Relaxed structures: GaSb/In0.75Ga0.25As0.25Sb0.75 on GaSb(001)

Each layer is strained to the substrate's lattice, and an alloy is one quasirandom cell.

Bulk In0.75Ga0.25As0.25Sb0.75, strained in its (001) plane (4 As, 4 Ga, 12 In and 12 Sb atoms), relaxed in r2SCAN+rVV10:
32
Lattice="8.6394 0 0 0 8.6394 0 0 0 13.0375" pbc="T T T"
Ga 0.032 4.287 0.697
In 0.08 0.023 0.778
In 4.316 4.304 0.839
Ga 4.214 0.05 0.954
As 2.204 0.1 2.384
Sb 6.415 0.078 2.385
Sb 2.046 4.237 2.394
Sb 6.612 4.233 2.39
Ga 2.147 2.066 3.902
In 2.151 6.583 3.906
Ga 6.497 2.134 4.005
In 6.489 6.49 4.026
Sb 0.034 2.089 5.494
Sb 4.29 2.127 5.491
Sb 0.042 6.523 5.682
Sb 4.279 6.508 5.688
In 0.009 4.258 7.245
In 4.305 4.264 7.293
In 0.09 0.043 7.381
In 4.225 0.05 7.417
As 2.119 0.014 9.028
Sb 6.514 0.012 9.025
Sb 2.138 4.309 9.005
Sb 6.495 4.308 9.014
In 2.061 2.083 10.643
In 2.067 6.56 10.649
In 6.58 2.152 10.763
In 6.576 6.49 10.768
Sb 4.281 2.043 12.305
As 0.041 2.231 12.324
As 0.042 6.402 12.362
Sb 4.28 6.621 12.363

A superlattice of the two layers (5 As, 32 Ga, 16 In and 43 Sb atoms), relaxed in r2SCAN:
96
Lattice="8.6394 0 0 0 8.6394 0 0 0 37.882" pbc="T T T"
Ga 4.326 0.048 0.711
Ga 0.029 4.269 0.717
Ga 4.295 4.27 0.717
Ga 8.639 0.046 0.788
Sb 6.481 4.289 2.231
Sb 2.181 0.029 2.277
Sb 6.464 0.028 2.28
Sb 2.163 4.286 2.281
Ga 2.169 2.156 3.836
Ga 6.475 2.171 3.818
Ga 2.169 6.479 3.777
Ga 6.475 6.467 3.763
Sb 8.637 2.16 5.343
Sb 4.325 6.474 5.319
Sb 8.638 6.477 5.306
Sb 4.326 2.164 5.356
Ga 0 4.326 6.86
Ga 4.321 4.326 6.87
Ga 4.323 8.631 6.865
Ga 8.637 8.631 6.856
Sb 2.159 4.323 8.396
Sb 6.481 4.323 8.397
Sb 2.156 8.636 8.396
Sb 6.483 8.635 8.396
Ga 2.157 2.162 9.931
Ga 6.479 2.16 9.927
Ga 2.157 6.477 9.931
Ga 6.479 6.479 9.928
Sb 4.321 2.155 11.465
Sb 8.634 2.171 11.468
Sb 4.321 6.484 11.456
Sb 8.635 6.469 11.459
Ga 4.326 4.327 12.983
Ga 8.625 4.327 13.021
Ga -0.001 8.633 12.971
Ga 4.315 8.633 13.004
Sb 2.176 4.334 14.515
Sb 2.136 8.627 14.519
Sb 6.497 8.626 14.513
Sb 6.452 4.334 14.561
Ga 6.471 2.134 16.045
Ga 2.154 2.165 16.017
Ga 2.155 6.476 16.075
Ga 6.469 6.507 16.106
Sb 4.297 2.068 17.543
Sb 0.005 2.22 17.547
Sb 0.007 6.406 17.631
Sb 4.294 6.595 17.63
Ga 4.213 0.057 19.248
In 4.34 4.294 19.185
Ga 8.632 4.272 19.19
In 0.088 0.033 19.268
As 2.257 0.102 20.784
Sb 6.372 0.083 20.782
Sb 2.083 4.229 20.785
Sb 6.569 4.229 20.841
Ga 2.182 2.069 22.312
In 2.185 6.576 22.311
Ga 6.47 2.121 22.43
In 6.463 6.506 22.45
Sb 0.04 2.083 23.887
Sb 4.289 2.12 23.943
Sb 0.049 6.529 24.071
Sb 4.275 6.511 24.138
In 0.007 4.259 25.645
In 4.306 4.261 25.734
In 0.094 0.042 25.792
In 4.223 0.051 25.868
Sb 2.125 4.309 27.43
Sb 6.506 4.311 27.443
As 2.11 0.012 27.462
Sb 6.524 0.012 27.458
In 2.063 2.083 29.075
In 2.071 6.558 29.083
In 6.586 2.155 29.197
In 6.578 6.49 29.207
Sb 4.282 2.043 30.747
As 0.047 2.223 30.761
As 0.048 6.407 30.799
Sb 4.28 6.627 30.808
Ga 0.047 4.287 32.159
In 0.073 0.021 32.267
In 4.304 4.306 32.321
Ga 4.212 0.055 32.447
Sb 6.623 4.229 33.836
As 2.197 0.101 33.882
Sb 6.418 0.079 33.89
Sb 2.037 4.239 33.89
Ga 2.138 2.069 35.407
In 2.141 6.585 35.41
Ga 6.512 2.165 35.479
In 6.512 6.458 35.493
Sb 0.021 2.119 37.027
Sb 4.309 2.165 36.973
Sb 0.03 6.51 37.212
Sb 4.302 6.473 37.158
